Relaxed structures: CaI2 on In2Se3-tet

In the stack, the two sheets are strained by up to about 3% to share a cell.

The stack (Ca7I14In18Se27), relaxed in r2SCAN+rVV10:
66
Lattice="11.9784 0 0 -5.9892 10.3736 0 0 0 27.9598" pbc="T T F"
Se 0 0 6.976
Se 3.991 0.001 6.977
Se 7.986 0.001 6.977
Se -1.996 3.456 6.976
Se 1.997 3.457 6.976
Se 5.99 3.458 6.98
Se -3.994 6.916 6.976
Se 0 6.916 6.975
Se 3.995 6.917 6.976
In 1.994 1.152 8.307
In 5.989 1.152 8.309
In 9.984 1.151 8.307
In 0 4.611 8.305
In 3.992 4.611 8.309
In 7.987 4.611 8.309
In -1.996 8.068 8.305
In 1.996 8.068 8.305
In 5.99 8.071 8.307
Se 0.003 2.304 9.998
Se 3.995 2.305 10.002
Se 7.985 2.306 10.003
Se -1.998 5.761 9.992
Se 1.997 5.764 9.991
Se 5.988 5.762 10.003
Se -3.994 9.22 10.002
Se -0.001 9.222 9.995
Se 3.993 9.224 10.001
In 0.005 2.302 12.506
In 4 2.305 12.511
In 7.982 2.306 12.512
In -2.005 5.757 12.498
In 2.002 5.765 12.497
In 5.988 5.759 12.512
In -3.994 9.219 12.512
In -0.003 9.229 12.503
In 3.992 9.227 12.511
Se -0.006 6.912 13.733
Se 0.003 0.001 13.779
Se 7.978 0 13.775
Se -1.987 3.452 13.763
Se 2.005 3.467 13.759
Se 5.991 3.459 13.787
Se 3.989 6.925 13.767
Se 7.986 6.907 13.772
Se -2.002 10.371 13.777
I 5.45 1.16 17.416
I 1.153 2.629 17.436
I 8.853 4.131 17.431
I 4.592 5.591 17.426
I -3.967 8.578 17.421
I 3.738 10.047 17.419
I 0.318 7.089 17.465
Ca 0.308 0.168 19.193
Ca 8.01 1.652 19.19
Ca 3.733 3.132 19.191
Ca -0.547 4.614 19.196
Ca 7.154 6.098 19.192
Ca 2.882 7.581 19.195
Ca -1.403 9.067 19.194
I 2.878 0.664 20.938
I 10.575 2.146 20.938
I 6.299 3.627 20.939
I 2.023 5.108 20.938
I -2.258 6.592 20.938
I 5.444 8.073 20.938
I 1.166 9.558 20.938
